Relaxed structures from a DFT study of the gas-phase ligand exchange WOF4 + AlCl3 → WOClF3 + AlCl2F

They can include metastable forms and fragments. Learned potentials proposed many of the starting structures.

A free molecule (4 F, 1 O and 1 W atoms, singlet), relaxed in ωB97X-D3(BJ):
6
pbc="F F F"
W -0.022 -0.03 0.027
F 1.773 -0.294 0.39
F -1.35 0.864 -0.904
F 0.296 -0.942 -1.552
F 0.131 1.514 1.037
O -0.829 -1.113 1.002

A free molecule (1 Cl, 3 F, 1 O and 1 W atoms, singlet), relaxed in ωB97X-D3(BJ):
6
pbc="F F F"
W -0.029 0.058 0.053
Cl -0.157 -0.93 -1.986
F -0.934 -1.409 0.732
F 0.829 0.081 1.697
F 1.478 0.946 -0.56
O -1.188 1.253 0.064

The products' complex (1 Al, 3 Cl, 4 F, 1 O and 1 W atoms, singlet), relaxed in ωB97X-D3(BJ):
10
pbc="F F F"
W 0.91 -0.021 -0.97
F -0.13 -1.485 -1.377
F -1.102 0.663 -0.243
F 0.51 -0.68 0.958
F 1.364 1.506 -0.045
O 2.418 -0.707 -1.12
Al -1.144 -0.037 1.364
Cl -0.978 1.389 2.86
Cl -2.479 -1.618 1.507
Cl 0.632 0.989 -2.933

The products' complex (1 Al, 3 Cl, 4 F, 1 O and 1 W atoms, singlet), relaxed in ωB97X-V:
10
pbc="F F F"
W 0.911 -0.02 -0.975
F -0.127 -1.484 -1.382
F -1.092 0.653 -0.24
F 0.507 -0.678 0.953
F 1.364 1.506 -0.051
O 2.419 -0.708 -1.118
Al -1.151 -0.04 1.376
Cl -0.979 1.395 2.865
Cl -2.488 -1.619 1.515
Cl 0.636 0.994 -2.942

An intermediate (1 Al, 3 Cl, 4 F, 1 O and 1 W atoms, singlet), relaxed in ωB97X-D3(BJ):
10
pbc="F F F"
W -1.106 -0.75 -0.433
F -0.294 -1.956 0.7
F 1.02 -0.153 -0.654
F -0.86 -1.823 -1.895
F -1.282 0.766 -1.469
O -2.701 -1.01 -0.034
Al 1.449 0.996 0.586
Cl 1.732 2.901 -0.182
Cl -0.691 0.852 1.388
Cl 2.733 0.178 1.994

The reactants' complex (1 Al, 3 Cl, 4 F, 1 O and 1 W atoms, singlet), relaxed in ωB97X-D3(BJ):
10
pbc="F F F"
W 1.065 0.367 -0.412
F 1.795 0.423 1.276
F 0.432 0.548 -2.131
F 2.604 -0.358 -1.057
F 1.454 2.179 -0.5
O 0.079 -1.062 -0.07
Al -1.593 -0.803 0.608
Cl -3.06 -1.283 -0.779
Cl -1.063 1.386 0.474
Cl -1.714 -1.397 2.592
